Relaxed structures: Ta3Sc on amorphous HfO2

The learned potential PET-MAD made the oxide and the electrode by melting and quenching. DFT then relaxed the atoms toward forces of 0.1 eV/Å.

A periodic stack of oxide and electrode (Hf42O84Sc15Ta46), relaxed in r2SCAN:
187
Lattice="10.5 0 0 0 10.5 0 0 0 25.9138" pbc="T T T"
Hf 5.071 0.096 0.111
O 8.598 2.407 0.064
Hf 3.9 5.545 0.153
O 10.288 9.747 0.17
O 7.09 9.52 0.603
Hf 6.443 7.486 0.81
O 0.826 2.08 0.862
O 4.634 8.908 1.145
O 0.319 7.494 1.181
O 0.575 4.714 1.401
O 8.047 6.589 1.466
O 3.4 4.111 1.637
O 5.304 5.953 1.595
O 2.06 9.946 1.583
O 2.886 6.699 1.794
O 5.674 1.038 1.885
O 8.708 0.505 1.987
Hf 0.173 9.4 2.2
Hf 1.715 3.192 2.272
Hf 3.257 8.477 2.572
Hf 0.918 6.249 2.738
Hf 6.919 10.04 2.7
O 6.531 8.126 2.8
Hf 4.278 5.333 3.272
Hf 8.063 6.779 3.41
O 1.407 8.17 3.437
O 9.134 8.609 3.413
O 2.63 1.732 3.451
Hf 4.596 1.69 3.516
Hf 9.177 1.689 3.63
O 0.134 3.119 3.564
O 5.219 3.559 3.577
O 0.243 0.354 3.699
O 2.238 5.04 3.791
O 9.777 5.734 3.902
O 4.25 7.398 4.035
O 5.306 10.323 4.042
O 6.498 5.715 4.192
O 7.939 3.16 4.311
O 7.848 0.279 4.453
Hf 1.377 1.299 5.218
Hf 9.669 4.131 5.329
O 7.574 7.767 5.309
O 5.167 1.964 5.478
Hf 6.327 3.813 5.473
Hf 5.629 7.133 5.498
Hf 9.091 9.135 5.462
O 4.597 5.214 5.565
O 10.008 2.153 5.702
Hf 6.293 0.292 5.942
O 2.44 2.877 5.96
O 2.713 0.021 6.076
O 10.35 7.724 6.077
O 0.1 10.341 6.249
O 8.086 4.842 6.397
Hf 2.73 4.925 6.495
O 5.598 8.947 6.458
O 0.578 4.809 6.598
O 2.844 7.2 6.831
Hf 1.414 8.875 6.843
O 8.022 10.236 6.94
Sc 3.62 1.766 7.31
Sc 9.921 6.45 7.623
Sc 4.111 8.883 7.83
Sc 9.779 0.699 8.045
Sc 7.612 4.586 8.46
Sc 7.097 9.209 8.525
Ta 6.809 1.911 8.552
Ta 1.157 4.177 8.809
Ta 2.127 6.869 8.912
Ta 4.534 3.799 9.329
Ta 10.015 8.604 9.631
Ta 2.164 9.866 9.58
Ta 4.968 0.651 10.059
Ta 2.287 2.05 10.081
Ta 9.632 2.788 10.289
Ta 7.661 6.976 10.297
Ta 4.288 7.762 10.429
Ta 10.357 5.73 10.583
Ta 8.082 0.298 10.751
Ta 6.855 3.13 10.964
Ta 2.661 5.189 11.216
Ta 1.588 7.965 11.409
Ta 0.257 0.244 11.64
Ta 5.477 5.632 11.777
Ta 6.172 9.016 11.873
Ta 4.159 2.906 11.974
Ta 9.263 8.001 12.205
Ta 3.222 10.434 12.358
Ta 1.134 3.126 12.62
Sc 8.567 5.068 12.695
Ta 6.112 1.121 12.863
Ta 8.903 2.144 12.873
Ta 3.712 7.598 13.283
Ta 0.876 6.001 13.382
Ta 6.939 7.222 13.838
Ta 0.959 8.929 13.806
Ta 6.145 3.951 13.895
Ta 8.575 10.036 14.015
Ta 3.35 4.842 14.084
Ta 0.602 1.091 14.574
Sc 3.832 1.926 14.648
Ta 5.53 9.614 14.609
Ta 9.468 7.306 15.015
Ta 9.954 3.83 15.07
Ta 7.656 1.99 15.225
Ta 2.967 9.671 15.526
Ta 2.125 6.896 15.784
Ta 7.592 5.437 15.874
Ta 5.058 7.062 15.864
Sc 1.967 3.354 16.399
Ta 4.801 4.309 16.442
Ta 0.341 9.277 16.436
Sc 5.387 0.935 16.965
Sc 7.661 8.749 17.032
Sc 9.849 1.557 17.166
Sc 10.354 5.727 17.39
Ta 4.251 8.768 17.862
Sc 7.321 3.334 18.089
Ta 3.259 5.941 18.135
Ta 6.148 5.989 18.195
Sc 2.09 0.483 18.294
O 5.934 1.892 18.807
Hf 4.053 2.962 18.933
O 7.919 9.89 18.97
O 10.218 1.524 19.249
O 10.377 5.011 19.322
Hf 0.915 3.211 19.57
O 7.362 6.983 19.551
Hf 9.812 9.977 19.572
O 2.616 4.446 19.668
O 5.212 8.743 19.657
Hf 6.131 0.063 19.8
O 4.921 6.177 19.85
O 2.566 1.78 20.064
O 7.78 4.177 20.23
O 1.472 9.826 20.21
Hf 8.9 5.906 20.351
O 9.852 8.017 20.55
O 4.9 3.718 20.748
Hf 6.055 7.547 21.038
O 7.074 1.362 21.141
Hf 3.646 5.38 21.221
Hf 1.356 7.972 21.206
Hf 2.837 0.339 21.528
O 4.774 0.326 21.453
O 0.547 2.938 21.649
Hf 6.605 3.255 21.59
O 9.642 0.001 21.654
O 6.907 9.307 21.684
O 1.887 6.171 21.979
O 9.868 5.477 22.053
O 7.802 6.916 22.115
O 2.889 8.873 22.199
O 4.651 6.867 22.388
O 3.037 3.989 22.631
Hf 8.87 8.704 22.6
Hf 9.741 1.751 22.693
Hf 6.374 0.457 22.977
Hf 1.057 4.558 22.996
O 0.353 8.278 22.997
O 6.972 4.539 23.14
O 7.833 2.147 23.236
O 5.327 2.305 23.188
O 2.423 1.115 23.332
O 9.8 3.616 23.727
Hf 8.649 5.688 23.703
Hf 3.777 8.026 23.912
O 8.095 10.094 23.866
Hf 3.526 2.73 24.102
O 5.021 9.688 24.155
O 10.377 1.058 24.419
O 8.916 7.595 24.427
O 0.133 5.688 24.628
Hf 6.9 3.274 24.8
O 1.74 3.587 24.788
O 2.588 6.593 24.839
O 2.151 9.089 24.87
Hf 0.539 7.65 25.059
O 6.526 1.188 25.164
O 4.889 3.947 25.206
O 5.175 6.97 25.153
O 8.167 4.735 25.431
Hf 1.564 0.416 25.478
Hf 8.575 0.42 25.707
O 3.472 1.266 25.717
Hf 10.232 3.679 25.72

A periodic stack of oxide and electrode (Hf42O84Sc15Ta46), relaxed in r2SCAN:
187
Lattice="10.5 0 0 0 10.5 0 0 0 25.4473" pbc="T T T"
O 6.508 8.423 0.125
Hf 7.305 10.249 0.219
O 9.14 7.496 0.259
O 4.29 0.686 0.363
Hf 5.089 2.598 0.432
O 6.968 1.679 0.689
O 3.598 8.491 0.706
Hf 2.274 6.875 0.907
O 0.877 5.22 1.003
O 8.994 9.997 1.316
O 9.591 2.755 1.691
O 6.83 6.38 1.707
Hf 5.226 7.821 1.691
O 2.081 0.113 1.81
Hf 0.104 0.796 1.845
O 3.861 6.11 1.947
O 3.945 2.399 2.136
O 5.98 3.674 2.088
Hf 9.686 8.052 2.139
O 5.974 9.847 2.076
O 1.171 7.816 2.323
Hf 4.002 0.377 2.542
Hf 7.713 2.601 2.48
O 9.443 6.035 2.692
Hf 0.067 4.309 2.841
Hf 4.154 4.285 3.099
O 2.055 4.008 3.216
O 3.702 8.734 3.34
O 10.471 9.864 3.309
O 8.072 0.987 3.586
Hf 7.473 6.054 3.634
O 0.335 1.961 3.712
O 6.024 7.755 3.652
O 8.408 8.124 3.691
O 8.302 4.049 3.754
Hf 1.711 8.953 4.076
Hf 6.825 9.731 4.076
O 5.324 0.644 4.167
O 5.474 5.427 4.25
O 2.708 0.648 4.331
O 4.017 3.21 4.803
O 0.767 7.265 4.898
Hf 1.984 2.602 4.985
O 0.253 4.42 5.038
Hf 4.515 7.407 5.025
Hf 9.788 0.741 5.069
O 3.133 5.885 5.308
O 8.281 6.231 5.527
O 8.278 9.792 5.611
O 5.682 9.084 5.732
O 0.422 9.637 5.714
Hf 4.183 0.136 5.834
Hf 9.467 8.021 5.76
O 3.035 8.818 5.773
Hf 8.97 4.235 6.083
O 8.733 2.149 6.194
O 0.705 1.682 6.352
O 6.698 4.137 6.36
Hf 4.531 4.483 6.36
Hf 1.333 5.819 6.387
O 5.235 6.477 6.703
O 2.391 3.82 6.784
Sc 6.868 2.287 7.181
O 0.355 7.485 7.445
Sc 1.708 9.166 7.404
Sc 6.994 9.482 7.413
Sc 7.111 6.021 7.496
Ta 2.416 1.614 7.942
Ta 9.939 1.918 8.056
Ta 4.95 0.776 8.641
Ta 4.285 6.854 8.585
Sc 9.207 7.894 8.79
Ta 2.199 4.256 8.895
Ta 9.903 4.675 9.073
Ta 1.551 6.958 9.412
Ta 4.893 3.53 9.532
Ta 7.715 2.828 9.84
Ta 0.813 10.165 9.942
Ta 8.449 0.077 9.966
Ta 3.518 9.21 10.1
Ta 6.237 8.33 10.199
Ta 7.144 5.629 10.311
Ta 2.933 1.651 10.476
Ta 0.207 2.294 10.722
Ta 4.275 6.023 10.999
Ta 5.66 0.676 11.198
Ta 9.602 7.15 11.443
Sc 1.469 4.864 11.751
Ta 9.067 4.316 11.896
Ta 6.125 3.569 12.097
Ta 8.317 1.538 12.289
Ta 7.659 9.326 12.509
Sc 1.887 7.863 12.581
Ta 10.488 10.196 12.557
Ta 5.009 8.535 12.705
Ta 3.016 0.113 12.847
Ta 3.493 2.83 12.894
Sc 7.067 6.238 13.201
Ta 3.819 5.712 13.498
Ta 0.452 2.271 13.748
Ta 5.946 0.79 13.991
Ta 9.582 7.839 14.087
Ta 8.036 3.18 14.324
Ta 10.345 5.111 14.334
Ta 5.287 3.737 14.818
Ta 8.79 0.374 14.901
Ta 7.063 8.549 15.14
Ta 3.977 9.117 15.155
Ta 2.342 3.981 15.311
Sc 1.075 9.636 15.299
Ta 3.612 1.409 15.533
Ta 2.071 6.671 15.618
Ta 4.937 6.629 15.655
Ta 7.419 5.21 16.11
Ta 9.592 3.042 16.466
Ta 9.836 6.535 16.493
Sc 6.671 2.174 16.695
Ta 1.248 1.725 16.799
Ta 5.938 9.972 17.05
Sc 4.704 4.327 17.624
Sc 8.973 9.411 17.677
Sc 1.068 4.61 18.023
Sc 3.249 8.396 17.95
Sc 6.455 7.227 18.114
O 8.521 2.356 18.263
Hf 3.669 1.13 18.593
O 1.61 1.587 18.791
O 5.333 2.411 18.777
O 7.153 9.339 18.924
Hf 8.171 4.478 18.98
Hf 7.091 1.147 19.29
O 10.243 10.028 19.312
O 4.417 7.439 19.499
O 3.339 9.84 19.522
Hf 10.248 1.736 19.599
O 4.746 4.776 19.631
O 10.142 3.968 19.707
O 7.241 6.155 19.678
O 1.922 5.17 19.817
Hf 5.252 9.304 19.964
O 7.213 3.219 20.277
O 9.714 6.986 20.264
Hf 3.55 6.022 20.61
O 8.593 0.914 20.746
O 3.527 2.039 20.732
Hf 5.246 3.187 20.797
Hf 0.071 8.735 20.772
O 5.94 0.558 20.924
Hf 0.294 5.449 21.088
O 1.719 7.363 21.147
O 0.667 1.831 21.544
Hf 7.777 6.877 21.46
O 6.127 8.235 21.634
O 8.855 5.095 21.847
O 8.878 8.655 21.86
O 3.832 4.236 21.976
Hf 2.398 2.627 22.29
O 6.29 5.277 22.311
Hf 7.365 0.812 22.417
O 1.308 4.453 22.497
O 3.967 6.811 22.501
O 6.215 2.506 22.652
O 0.658 9.386 22.68
O 8.731 2.192 23.13
Hf 7.701 3.943 23.096
O 0.158 6.679 23.183
Hf 2.154 7.662 23.161
Hf 0.023 1.177 23.521
O 2.289 1.083 23.557
O 7.718 7.343 23.567
Hf 5.471 8.345 23.55
O 3.57 9.106 23.602
Hf 4.635 5.072 23.692
Hf 9.624 8.362 23.849
O 6.281 10.225 23.787
O 8.808 10.313 24.037
O 0.516 2.931 24.313
Hf 0.464 4.862 24.449
O 2.469 6.015 24.47
O 3.846 3.458 24.603
O 8.889 4.9 24.591
O 6.386 4.315 24.755
O 5.312 6.639 24.774
O 1.296 8.364 24.978
Hf 2.56 10.222 25.131
Hf 7.406 6.237 25.255
O 0.581 0.475 25.35

A periodic stack of oxide and electrode (Hf42O84Sc15Ta46), relaxed in r2SCAN:
187
Lattice="10.5 0 0 0 10.5 0 0 0 25.4638" pbc="T T T"
Hf 3.238 7.068 0.044
Hf 2.979 10.265 0.016
O 1.031 0.523 0.18
O 6.086 0.763 0.312
Hf 1.09 4.52 0.47
Hf 6.475 9.323 0.634
O 7.224 5.093 0.972
O 8.192 2.185 1.141
O 7.501 7.609 1.133
O 9.969 5.837 1.184
O 2.614 8.7 1.28
O 10.379 3.2 1.395
O 4.489 6.15 1.443
O 4.879 2.853 1.515
O 1.948 6.16 1.487
Hf 10.211 1.089 1.65
O 3.464 0.551 1.785
Hf 0.499 7.626 1.755
O 2.562 3.773 2.029
O 5.212 8.629 2.047
O 10.069 9.467 1.993
Hf 8.622 4.127 2.1
Hf 6.335 1.628 2.199
O 7.359 10.245 2.308
Hf 6.179 6.685 2.443
O 1.268 1.367 2.83
Hf 3.189 5.438 3.114
Hf 3.537 9.364 3.05
Hf 3.24 2.175 3.162
O 7.539 2.72 3.436
O 2.01 7.918 3.398
O 7.13 5.193 3.485
O 5.048 1.09 3.644
O 9.874 7.443 3.614
Hf 8.591 9.382 3.558
O 9.511 0.843 3.744
O 9.626 4.57 3.854
O 7.38 7.78 3.882
O 4.779 6.369 4.039
O 4.158 3.803 4.319
O 1.682 5.485 4.445
O 2.769 0.18 4.522
O 4.781 8.993 4.606
Hf 8.41 6.157 4.681
Hf 0.829 0.879 4.812
O 1.879 2.785 4.877
O 7.504 10.471 5.044
Hf 0.953 7.437 5.072
Hf 8.162 1.922 5.211
O 0.548 9.408 5.366
Hf 0.33 4.162 5.478
Hf 5.938 4.369 5.543
Hf 5.493 0.187 5.57
O 6.193 2.233 5.763
O 10.105 2.18 5.907
O 8.016 4.063 5.863
Hf 4.946 7.471 5.935
O 10 6.214 6.032
O 2.739 7.584 6.012
O 6.842 6.434 6.064
Hf 3.218 3.602 6.383
Sc 2.623 9.581 6.514
O 3.815 1.621 6.591
O 4.379 5.478 6.654
O 1.629 4.96 7.044
Sc 7.621 7.498 7.783
Ta 5.59 2.143 7.855
Ta 7.992 3.758 7.944
Sc 2.674 6.594 7.896
Ta 10.26 2.04 8.125
Ta 10.128 5.38 8.062
Ta 5.203 9.449 8.122
Ta 2.721 1.243 8.319
Sc 5.32 5.039 8.607
Ta 7.624 0.293 8.862
Ta 1.742 3.883 8.993
Ta 0.245 9.814 9.096
Ta 2.773 9.066 9.638
Ta 7.913 5.644 10.123
Ta 0.552 6.719 10.148
Ta 5.719 7.747 10.096
Ta 4.693 0.584 10.223
Ta 6.822 2.749 10.339
Ta 3.878 3.077 10.532
Ta 9.794 3.713 10.53
Ta 8.687 8.387 10.526
Ta 1.434 1.38 10.727
Ta 3.292 6.229 10.713
Sc 9.198 0.865 11.305
Ta 6.689 10.075 11.651
Sc 1.679 4.329 11.929
Ta 0.774 8.957 11.88
Ta 5.311 4.89 11.963
Sc 3.999 8.781 12.318
Ta 6.868 7.087 12.526
Ta 7.848 3.962 12.592
Ta 9.708 6.209 12.679
Ta 5.429 1.963 12.758
Ta 2.812 0.947 13.119
Ta 1.926 6.831 13.332
Ta 8.647 9.039 13.259
Ta 10.319 2.914 13.385
Ta 0.202 0.164 14.046
Ta 7.735 1.345 14.084
Ta 3.437 3.724 14.062
Ta 5.957 9.373 14.487
Ta 6.046 3.891 14.793
Sc 4.579 6.552 14.761
Ta 2.783 9.3 14.909
Ta 0.161 7.909 15.103
Ta 8.79 4.476 15.196
Ta 7.564 7.096 15.185
Ta 1.025 5 15.331
Ta 1.735 2.128 15.394
Sc 4.691 1.26 15.747
Ta 8.3 9.786 15.911
Ta 9.508 1.827 15.953
Sc 3.719 4.104 17.027
Ta 6.494 5.392 17.034
Sc 0.779 10.2 17.027
Ta 7.079 2.668 17.198
Sc 2.424 7.126 17.231
Sc 5.47 8.534 17.288
Sc 9.649 6.699 17.665
Sc 10.199 3.582 17.761
O 3.819 7.897 18.686
O 1.101 6.881 18.943
O 6.605 6.278 18.973
O 1.019 10.136 19.068
O 3.47 3.857 19.152
O 9.686 5.007 19.154
O 7.099 2.337 19.303
O 0.984 2.978 19.29
O 9.099 8.14 19.342
O 6.048 9.254 19.258
Hf 4.497 5.919 19.517
Hf 4.961 2.605 19.599
Hf 1.575 4.933 19.625
Hf 7.717 4.545 19.678
Hf 0.519 8.382 19.991
O 3.652 0.922 20.175
Hf 1.125 1.309 20.204
Hf 7.299 7.825 20.16
Hf 4.152 9.275 20.166
O 5.694 4.435 20.623
O 9.756 1.113 20.801
O 3.01 5.653 20.944
O 5.097 7.469 20.977
Hf 7.833 1.558 21.078
O 2.252 8.904 21.082
O 8.076 6.069 21.165
O 8.022 3.436 21.54
O 5.685 1.964 21.564
O 0.765 4.732 21.583
O 0.16 7.466 21.798
O 7.281 8.687 21.923
O 1.909 1.804 22.028
O 4.676 9.825 22.137
Hf 3.923 1.219 22.392
Hf 6.315 4.23 22.638
Hf 9.678 5.706 22.551
Hf 2.468 5.046 22.838
O 7.672 0.636 22.863
O 4.04 3.663 22.903
Hf 5.251 8.018 22.962
Hf 1.452 8.513 23.049
O 10.42 9.922 23.098
O 3.176 7.086 23.282
Hf 8.539 9.261 23.436
O 2.397 10.263 23.491
O 5.873 6.038 23.562
O 8.175 4.83 23.662
Hf 0.81 1.385 23.793
O 9.095 7.272 23.865
O 0.69 5.276 24.011
O 9.582 2.131 24.171
O 6.163 3.07 24.293
O 6.776 8.316 24.305
O 4.001 1.341 24.427
Hf 7.679 1.642 24.675
O 1.918 2.913 24.717
O 3.136 5.063 24.925
Hf 7.558 6.355 24.873
O 4.405 8.754 24.868
O 1.299 7.89 24.964
Hf 4.13 3.22 25.11
O 8.351 10.199 25.195

A periodic stack of oxide and electrode (Hf42O84Sc15Ta46), relaxed in r2SCAN:
187
Lattice="10.5 0 0 0 10.5 0 0 0 25.8591" pbc="T T T"
O 9.274 0.606 0.001
O 8.795 8.638 0.044
O 4.482 0.53 0.273
Hf 5.573 4.639 0.304
Hf 2.938 1.975 0.488
Hf 3.352 7.266 0.502
O 1.015 1.389 0.742
Hf 7.237 7.369 0.651
O 6.943 0.1 1.052
O 8.904 3.134 1.127
O 9.147 6.331 1.077
O 5.285 8.024 1.16
O 1.561 6.432 1.318
O 4.073 5.701 1.642
O 0.412 9.472 1.611
O 3.028 8.92 1.662
Hf 7.157 2.136 1.823
O 6.807 5.634 1.781
Hf 8.92 9.768 1.944
O 2.698 3.229 2.035
O 5.46 3.403 2.023
Hf 4.955 9.938 1.955
Hf 8.966 4.814 2.388
O 7.561 8.337 2.471
O 3.256 0.787 2.562
Hf 2.315 5.111 2.838
O 8.541 1.004 2.863
O 0.271 4.023 2.935
Hf 1.798 9.92 3.097
O 5.798 1.176 3.271
Hf 5.362 5.305 3.333
O 7.643 3.594 3.35
Hf 4.129 2.617 3.508
O 9.539 9.214 3.859
O 4.915 9.279 3.919
O 8.878 6.098 3.989
O 0.719 0.876 4.07
O 3.602 6.157 4.242
O 1.11 5.924 4.441
Hf 7.835 7.853 4.413
Hf 0.695 2.815 4.482
O 2.586 3.678 4.585
O 2.343 8.816 4.633
Hf 8.958 0.456 4.841
O 5.535 3.951 4.831
O 6.068 6.827 4.813
O 9.344 2.502 5.098
O 7.321 9.645 5.083
Hf 4.077 7.97 5.161
O 3.977 1.508 5.279
Hf 5.587 0.226 5.369
Hf 7.451 3.267 5.396
Hf 10.01 5.934 5.741
O 7.23 1.375 5.926
Hf 2.421 5.329 5.949
O 0.583 4.14 6.207
O 8.972 7.705 6.193
O 8.284 4.838 6.314
O 9.62 0.077 6.648
O 4.795 9.185 6.63
Sc 6.029 5.453 6.74
O 1.119 6.944 6.755
O 3.973 6.413 6.915
Hf 0.155 8.937 7.043
Ta 3.569 2.168 7.142
Ta 1.261 3.328 8.028
Sc 8.2 0.69 8.182
Ta 8.249 7.423 8.288
Ta 8.974 4.652 8.406
Ta 4.725 10.492 8.356
Ta 4.798 7.614 8.533
Ta 5.788 2.968 8.567
Ta 3.687 4.819 8.708
Ta 0.567 6.521 8.74
Ta 1.801 0.211 8.86
Ta 6.42 5.743 9.714
Ta 9.849 9.125 9.758
Ta 10.471 2.131 10.016
Ta 3.09 2.053 10.11
Ta 6.784 8.753 10.236
Ta 7.761 3.33 10.471
Ta 1.39 4.702 10.486
Ta 5.784 1.16 10.648
Ta 3.863 9.6 10.737
Ta 9.134 6.095 10.875
Ta 3.908 6.499 11.037
Ta 1.487 8.005 10.969
Ta 8.496 0.656 11.229
Ta 4.857 3.842 11.384
Ta 0.931 0.306 11.899
Ta 8.962 8.456 12.319
Ta 2.049 3.226 12.589
Ta 9.756 3.375 12.575
Ta 7.144 4.853 12.815
Ta 1.128 6.14 12.849
Ta 6.246 9.944 12.789
Ta 5.982 7.292 12.857
Sc 3.722 1.05 13.165
Ta 6.709 2.243 13.156
Ta 3.242 8.427 13.215
Ta 8.91 0.503 13.79
Sc 4.008 5.323 14.037
Ta 0.479 8.967 14.022
Sc 9.294 6.118 14.482
Ta 0.71 1.687 14.68
Ta 8.764 3.244 15.062
Ta 1.085 4.403 15.05
Sc 7.659 8.612 15.082
Ta 1.925 7.151 15.392
Sc 5.686 0.511 15.528
Ta 4.687 8.066 15.52
Ta 6.079 3.488 15.635
Ta 6.522 6.087 15.582
Ta 3.143 2.706 15.71
Sc 2.41 10.225 15.999
Sc 8.615 0.83 16.665
Sc 10.122 7.971 17.047
Sc 4.191 5.178 17.12
Ta 0.725 2.495 17.376
Sc 8.585 4.719 17.601
Ta 1.075 5.218 17.738
Sc 6.367 8.753 17.939
Sc 4.536 1.484 18.185
Sc 2.533 7.945 18.186
O 9.265 1.62 18.418
O 2.947 5.938 18.516
O 0.511 8.696 18.971
Hf 10.334 0.085 19.333
O 7.807 4.14 19.425
O 5.589 2.414 19.733
Hf 7.654 2.167 19.753
O 3.698 0.709 19.912
Hf 10.478 6.828 19.949
O 3.629 8.044 19.905
O 6.076 9.302 19.948
O 8.41 7.452 20.242
O 5.557 5.753 20.302
O 8.484 0.085 20.427
O 3.074 4.11 20.539
Hf 3.627 6.043 20.497
Hf 0.872 3.693 20.552
O 9.736 2.526 20.884
Hf 7.467 5.632 20.862
Hf 4.264 9.591 20.911
Hf 4.079 2.461 21.145
O 9.702 5.269 21.071
O 1.562 6.821 21.169
O 0.38 0.045 21.309
Hf 7.419 8.896 21.382
O 2.058 2.186 21.598
O 7.304 1.881 21.799
Hf 9.269 1.082 22.226
O 6.957 7.088 22.292
O 2.589 9.144 22.265
O 4.035 0.766 22.49
O 5.465 9.077 22.502
Hf 1.875 0.517 22.615
O 1.148 4.363 22.619
O 7.634 4.555 22.595
O 3.725 6.371 22.563
O 4.816 3.437 22.813
O 8.343 9.856 22.987
Hf 9.746 4.822 23.097
Hf 1.922 7.377 23.098
Hf 6.73 2.89 23.484
O 10.303 6.713 23.514
Hf 5.493 7.128 23.717
O 0.203 0.767 23.781
O 8.986 2.635 23.761
Hf 2.989 4.354 23.99
O 6.282 0.906 24.123
Hf 4.551 10.208 24.22
O 3.832 8.25 24.534
O 2.53 0.29 24.637
O 2.048 6.012 24.71
O 6.362 8.693 24.848
O 1.714 3.058 24.923
O 4.42 5.738 24.876
O 1.152 8.342 24.922
Hf 7.685 10.179 24.903
O 6.781 6.088 25.02
O 10.132 4.666 25.12
O 4.084 3.36 25.412
Hf 10.18 2.62 25.494
O 6.763 3.147 25.531
Hf 0.679 10.184 25.543
Hf 0.168 6.596 25.637

A periodic stack of oxide and electrode (Hf42O84Sc15Ta46), relaxed in r2SCAN:
187
Lattice="10.5 0 0 0 10.5 0 0 0 25.8465" pbc="T T T"
O 8.195 5.283 0.217
Hf 4.75 9.977 0.228
Hf 1.478 1.195 0.591
Hf 0.059 8.391 0.777
Hf 7.936 1.026 0.862
O 9.953 1.899 0.876
O 6.019 2.151 0.939
O 1.401 9.827 1.182
O 1.709 7.354 1.638
O 7.39 7.36 1.646
O 9.09 9.706 1.63
O 6.41 10.273 1.618
O 10.144 4.478 1.781
O 2.446 4.832 1.816
O 6.424 4.566 1.959
O 4.021 9.428 2.005
O 9.851 7.03 2.305
O 1.463 2.092 2.425
Hf 8.211 5.515 2.366
O 8.051 2.189 2.529
Hf 1.033 5.79 2.835
Hf 9.976 2.743 2.985
Hf 5.855 2.817 2.964
Hf 2.383 8.77 2.959
O 4.191 1.49 3.052
Hf 8.339 8.467 3.15
Hf 5.354 10.237 3.462
O 1.131 10.004 3.692
O 4.302 3.938 3.821
Hf 2.703 2.724 3.907
O 8.988 4.366 3.89
O 7.858 6.622 4.042
O 1.045 4.019 4.104
O 1.696 7.13 4.235
O 6.298 1.37 4.336
O 6.98 9.299 4.285
O 3.893 9.157 4.489
O 10.009 1.866 4.814
O 6.597 3.986 4.786
O 9.641 8.751 4.914
Hf 0.52 0.195 5.408
O 2.121 1.572 5.452
Hf 8.152 5.272 5.612
Hf 4.783 4.557 5.768
O 4.82 6.51 5.94
Hf 6.969 2.321 6.038
O 2.829 3.983 6.059
O 10.261 5.603 6.149
Hf 0.635 7.507 6.06
Hf 0.253 3.463 6.16
Hf 3.883 8.28 6.304
Hf 8.141 9.042 6.396
O 1.623 9.297 6.433
O 8.71 3.374 6.5
O 7.394 0.486 6.649
O 7.956 7.026 6.637
O 5.066 2.542 6.707
O 5.817 8.767 6.771
O 2.396 6.982 7.037
Sc 3.017 2.054 7.328
Sc 6.177 6.792 7.729
Sc 2.456 5.005 7.873
Sc 5.756 10.391 7.987
Sc 8.796 1.02 8.19
Ta 9.38 6.513 8.317
Sc 0.568 9.714 8.346
Ta 5.668 3.458 8.615
Ta 8.318 3.892 8.607
Ta 2.504 7.763 9.071
Ta 0.608 2.844 9.171
Ta 8.21 9.121 9.52
Ta 3.529 3.293 10.142
Ta 4.358 6.008 10.15
Ta 7.378 6.655 10.316
Ta 5.254 8.773 10.364
Ta 3.266 0.485 10.467
Ta 1.647 5.514 10.549
Ta 6.14 1.133 10.621
Ta 10.308 7.673 10.819
Ta 9.515 4.86 10.94
Ta 8.932 2.05 10.998
Ta 0.38 0.001 11.058
Ta 6.594 4.078 11.311
Ta 2.6 8.224 11.755
Ta 1.321 2.868 11.857
Ta 7.94 9.694 12.091
Ta 5.392 7.094 12.522
Ta 4.289 2.26 12.743
Ta 3.484 4.97 12.768
Ta 5.042 10.002 12.919
Sc 8.416 6.901 12.98
Ta 2.25 0.303 13.138
Ta 7.106 1.78 13.243
Ta 0.877 6.01 13.311
Ta 0.222 8.834 13.424
Ta 9.395 3.869 13.546
Ta 9.961 1.158 13.55
Ta 6.554 4.792 14.048
Ta 1.969 2.948 14.503
Sc 3.03 8.197 14.577
Ta 6.158 7.717 14.902
Ta 8.501 9.605 14.857
Ta 4.813 3.057 15.414
Ta 6.162 0.279 15.494
Ta 4.148 5.711 15.514
Ta 9.028 5.779 15.462
Ta 3.599 0.532 15.612
Ta 0.962 0.235 15.799
Ta 7.65 2.951 15.801
Ta 1.315 5.152 16.071
Ta 10.262 2.787 16.164
Sc 0.461 7.936 16.27
Ta 6.524 5.36 16.987
Ta 7.754 7.853 16.994
Sc 4.792 8.222 17.288
Sc 2.473 2.752 17.384
Sc 8.959 0.107 17.475
Sc 5.821 2.545 18.018
Sc 9.56 5.801 18.187
Hf 1.539 0.028 18.626
Sc 3.913 5.438 18.681
O 5.762 4.614 18.844
O 8.683 8.172 18.919
O 1.801 1.927 19.148
O 4.509 7.483 19.311
O 7.089 10.355 19.447
O 10.088 10.476 19.468
O 4.488 2.345 19.612
O 9.479 4.196 19.691
O 7.173 2.31 19.822
Hf 6.802 8.21 19.774
O 1.632 8.799 19.838
Hf 7.495 4.353 19.883
O 3.53 0.079 19.973
O 10.483 6.577 20.015
Hf 0.781 4.757 20.34
Hf 10.18 8.485 20.424
Hf 5.54 0.846 20.517
Hf 8.571 0.84 20.527
O 2.974 4.609 20.494
Hf 3.574 8.692 20.589
O 7.183 6.383 20.734
Hf 2.842 2.079 20.865
O 5.51 9.289 21.199
O 1.056 3.045 21.401
O 8.448 9.377 21.452
O 7.02 1.029 22.026
O 7.47 3.987 21.992
O 4.446 1.499 22.106
O 1.911 0.655 22.2
O 9.525 1.474 22.205
O 1.149 5.682 22.306
O 4.792 6.106 22.33
O 3.13 8.192 22.444
O 0.326 8.404 22.387
Hf 3.055 5.113 22.47
Hf 6.86 5.806 22.614
Hf 0.759 2.14 23.188
O 2.894 3.229 23.16
Hf 7.158 9.844 23.16
Hf 7.994 2.419 23.362
O 6.575 7.925 23.42
O 8.605 6.181 23.452
Hf 1.764 9.468 23.513
O 9.75 3.426 23.708
Hf 10.459 6.798 23.71
O 6.077 3.001 23.926
Hf 4.494 7.503 24.01
Hf 4.408 2 24.089
O 5.546 0.203 24.253
O 3.145 6.051 24.394
O 0.843 0.535 24.527
O 8.111 0.467 24.512
O 6.03 5.744 24.648
O 3.416 9.11 24.712
O 1.028 8.134 24.829
O 0.518 5.499 25.196
O 9.115 8.006 25.163
O 1.317 3.054 25.323
O 8.007 2.862 25.44
O 4.217 3.719 25.525
Hf 7.369 7.133 25.501
O 3.413 1.091 25.694
Hf 9.805 3.868 25.7
Hf 2.479 4.682 25.747
O 5.535 8.143 25.685
Hf 6.267 3.985 25.828
